Relaxed structures: P42/mnm MnF2(100) on P3221 SiO2(01-11)

4 cells of MnF2(100) on 2 of SiO2(01-11), with [010] along [2-1-10]; the film is strained by +4.0% and +0.8% in the plane and −2.6% along its normal. The learned potential PET-MAD placed the film on the substrate, for up to three pairs of terminations. DFT then relaxed up to 6 Å on each side of the interface, with the rest of the substrate held and the rest of the film rigid, and the same atoms of each slab alone.

The interface (64 F, 32 Mn, 72 O and 36 Si atoms), relaxed in r2SCAN+rVV10:
204
Lattice="4.874 0 0 0 13.6808 0 0 0 51.2" pbc="T T F"
O 3.545 5.478 6.552
O 1.108 12.318 6.552
O 1.809 3.472 7.351
O 4.245 10.313 7.351
Si 2.731 4.816 7.666
Si 0.294 11.656 7.666
O 4.761 1.616 7.816
O 2.324 8.456 7.816
Si 1.31 2.265 8.236
Si 3.747 9.106 8.236
O 2.303 0.99 8.364
O 4.74 7.83 8.364
Si 3.807 0.562 8.521
O 1.646 5.864 8.455
Si 1.37 7.403 8.521
O 4.083 12.705 8.455
O 3.58 4.306 9.024
O 1.143 11.146 9.024
O 1.1 2.708 9.797
O 3.537 9.549 9.797
O 4.152 0.84 10.467
O 1.715 7.68 10.467
Si 3.594 4.703 10.555
Si 1.157 11.543 10.555
O 4.586 5.973 10.839
O 2.149 12.813 10.839
Si 0.173 2.236 10.989
Si 2.61 9.077 10.989
O 2.179 5.136 11.19
O 4.616 11.976 11.19
O 4.017 3.386 11.418
Si 1.16 6.329 11.409
O 1.58 10.226 11.418
Si 3.597 13.17 11.409
O 1.107 1.922 12.244
O 3.544 8.762 12.244
O 1.107 6.646 12.985
O 3.544 13.487 12.985
Si 1.132 2.183 13.84
Si 3.569 9.024 13.84
O 4.112 5.115 13.988
O 1.675 11.955 13.988
O 2.092 3.444 14.16
O 4.529 10.285 14.16
Si 0.173 6.402 14.275
Si 2.61 13.242 14.275
O 4.529 2.519 14.39
O 2.092 9.36 14.39
O 1.675 0.849 14.563
O 4.112 7.689 14.563
Si 3.569 3.78 14.711
Si 1.132 10.621 14.711
O 1.107 6.158 15.566
O 3.544 12.998 15.566
O 3.544 4.042 16.306
O 1.107 10.882 16.306
Si 1.132 6.419 17.161
Si 3.569 13.259 17.161
O 1.675 2.51 17.31
O 4.112 9.351 17.31
O 4.529 0.84 17.482
O 2.092 7.68 17.482
Si 2.61 3.797 17.597
Si 0.173 10.638 17.597
O 4.529 6.755 17.712
O 2.092 13.595 17.712
O 1.675 5.085 17.884
O 4.112 11.925 17.884
Si 1.132 1.176 18.032
Si 3.569 8.016 18.032
O 3.544 3.553 18.887
O 1.107 10.393 18.887
O 1.107 1.437 19.628
O 3.544 8.277 19.628
Si 3.566 3.841 20.482
Si 1.16 10.701 20.478
O 4.532 5.128 20.716
O 1.656 6.788 20.744
O 2.136 11.952 20.798
O 4.203 13.588 20.829
Si 2.613 8.071 20.915
Si 0.236 1.233 20.961
O 2.06 4.179 20.975
O 4.557 10.993 21.043
O 4.112 2.485 21.169
O 1.713 9.373 21.217
Si 1.103 5.413 21.372
Si 3.594 12.232 21.455
O 1.272 1.161 22.206
O 3.603 7.842 22.171
O 3.719 4.219 23.049
O 0.988 5.596 23.02
O 3.527 12.345 23.051
Si 1.286 1.31 23.819
Si 3.469 8.074 23.751
Si 4.561 5.312 23.952
O 1.477 11.102 24.087
O 4.634 1.737 24.23
Si 3.707 3.055 24.212
O 1.973 8.442 24.201
O 4.41 9.285 24.229
O 2.195 2.569 24.31
Si 2.639 12.241 24.42
O 3.875 6.673 24.452
O 1.822 13.657 24.489
Si 1.037 9.681 24.618
O 4.425 4.213 25.227
O 3.483 11.819 25.671
F 1.039 9.667 26.239
F 0.837 6.29 26.475
F 1.107 2.668 26.845
F 0.973 13.149 26.92
Mn 0.111 4.424 27.29
Mn 4.592 11.579 27.27
Mn 4.873 1.12 27.484
Mn 4.759 7.738 27.454
F 3.815 9.456 27.965
F 3.738 2.821 28.113
F 3.765 6.075 28.165
F 3.695 13.227 28.283
F 1.241 11.21 28.729
F 1.419 7.907 28.758
F 1.36 4.542 28.894
F 1.222 1.105 29.112
Mn 2.356 9.634 29.588
Mn 2.225 13.011 29.632
Mn 2.363 2.778 29.676
Mn 2.384 6.185 29.715
F 3.368 7.93 30.471
F 3.324 11.301 30.458
F 3.313 1.072 30.575
F 3.324 4.487 30.567
F 0.888 2.818 31.148
F 0.865 6.231 31.1
F 0.887 9.604 31.081
F 0.865 12.985 31.142
Mn 4.79 1.065 31.992
Mn 4.79 4.486 31.992
Mn 4.79 7.906 31.992
Mn 4.79 11.326 31.992
F 3.834 2.776 32.916
F 3.834 6.196 32.916
F 3.834 9.616 32.916
F 3.834 13.036 32.916
F 1.397 1.065 33.423
F 1.397 4.486 33.423
F 1.397 7.906 33.423
F 1.397 11.326 33.423
Mn 2.353 2.776 34.347
Mn 2.353 6.196 34.347
Mn 2.353 9.616 34.347
Mn 2.353 13.036 34.347
F 3.308 1.065 35.27
F 3.308 4.486 35.27
F 3.308 7.906 35.27
F 3.308 11.326 35.27
F 0.871 2.776 35.778
F 0.871 6.196 35.778
F 0.871 9.616 35.778
F 0.871 13.036 35.778
Mn 4.79 1.065 36.701
Mn 4.79 4.486 36.701
Mn 4.79 7.906 36.701
Mn 4.79 11.326 36.701
F 3.834 2.776 37.624
F 3.834 6.196 37.624
F 3.834 9.616 37.624
F 3.834 13.036 37.624
F 1.397 1.065 38.132
F 1.397 4.486 38.132
F 1.397 7.906 38.132
F 1.397 11.326 38.132
Mn 2.353 2.776 39.055
Mn 2.353 6.196 39.055
Mn 2.353 9.616 39.055
Mn 2.353 13.036 39.055
F 3.308 1.065 39.979
F 3.308 4.486 39.979
F 3.308 7.906 39.979
F 3.308 11.326 39.979
F 0.871 2.776 40.487
F 0.871 6.196 40.487
F 0.871 9.616 40.487
F 0.871 13.036 40.487
Mn 4.79 1.065 41.41
Mn 4.79 4.486 41.41
Mn 4.79 7.906 41.41
Mn 4.79 11.326 41.41
F 3.834 2.776 42.333
F 3.834 6.196 42.333
F 3.834 9.616 42.333
F 3.834 13.036 42.333
F 1.397 1.065 42.841
F 1.397 4.486 42.841
F 1.397 7.906 42.841
F 1.397 11.326 42.841
Mn 2.353 2.776 43.764
Mn 2.353 6.196 43.764
Mn 2.353 9.616 43.764
Mn 2.353 13.036 43.764
F 3.308 1.065 44.687
F 3.308 4.486 44.687
F 3.308 7.906 44.687
F 3.308 11.326 44.687

The strained slab of P42/mnm MnF2(100) alone (64 F and 32 Mn atoms), relaxed in r2SCAN+rVV10:
96
Lattice="4.874 0 0 0 13.6808 0 0 0 32" pbc="T T F"
F 0.667 2.783 6.877
F 0.668 6.201 6.878
F 0.667 9.618 6.877
F 0.668 13.04 6.877
Mn 4.868 4.49 7.75
Mn 4.866 7.909 7.749
Mn 4.869 1.069 7.751
Mn 4.867 11.329 7.751
F 3.787 2.773 8.647
F 3.785 6.196 8.645
F 3.784 9.62 8.644
F 3.785 13.037 8.644
F 1.4 1.068 9.236
F 1.397 4.487 9.236
F 1.395 7.91 9.236
F 1.399 11.33 9.235
Mn 2.36 2.777 10.131
Mn 2.356 6.198 10.129
Mn 2.358 9.619 10.13
Mn 2.36 13.038 10.131
F 3.293 1.068 11.04
F 3.295 4.49 11.035
F 3.296 7.908 11.034
F 3.293 11.328 11.039
F 0.849 2.778 11.555
F 0.85 6.199 11.558
F 0.849 9.619 11.555
F 0.848 13.039 11.554
Mn 4.778 1.069 12.469
Mn 4.778 4.489 12.469
Mn 4.778 7.909 12.469
Mn 4.778 11.329 12.469
F 3.822 2.779 13.392
F 3.822 6.199 13.392
F 3.822 9.619 13.392
F 3.822 13.039 13.392
F 1.385 1.069 13.9
F 1.385 4.489 13.9
F 1.385 7.909 13.9
F 1.385 11.329 13.9
Mn 2.341 2.779 14.823
Mn 2.341 6.199 14.823
Mn 2.341 9.619 14.823
Mn 2.341 13.039 14.823
F 3.296 1.069 15.746
F 3.296 4.489 15.746
F 3.296 7.909 15.746
F 3.296 11.329 15.746
F 0.86 2.779 16.254
F 0.86 6.199 16.254
F 0.86 9.619 16.254
F 0.86 13.039 16.254
Mn 4.778 1.069 17.177
Mn 4.778 4.489 17.177
Mn 4.778 7.909 17.177
Mn 4.778 11.329 17.177
F 3.822 2.779 18.1
F 3.822 6.199 18.1
F 3.822 9.619 18.1
F 3.822 13.039 18.1
F 1.385 1.069 18.608
F 1.385 4.489 18.608
F 1.385 7.909 18.608
F 1.385 11.329 18.608
Mn 2.341 2.779 19.532
Mn 2.341 6.199 19.532
Mn 2.341 9.619 19.532
Mn 2.341 13.039 19.532
F 3.296 1.069 20.455
F 3.296 4.489 20.455
F 3.296 7.909 20.455
F 3.296 11.329 20.455
F 0.86 2.779 20.963
F 0.86 6.199 20.963
F 0.86 9.619 20.963
F 0.86 13.039 20.963
Mn 4.778 1.069 21.886
Mn 4.778 4.489 21.886
Mn 4.778 7.909 21.886
Mn 4.778 11.329 21.886
F 3.822 2.779 22.809
F 3.822 6.199 22.809
F 3.822 9.619 22.809
F 3.822 13.039 22.809
F 1.385 1.069 23.317
F 1.385 4.489 23.317
F 1.385 7.909 23.317
F 1.385 11.329 23.317
Mn 2.341 2.779 24.24
Mn 2.341 6.199 24.24
Mn 2.341 9.619 24.24
Mn 2.341 13.039 24.24
F 3.296 1.069 25.163
F 3.296 4.489 25.163
F 3.296 7.909 25.163
F 3.296 11.329 25.163
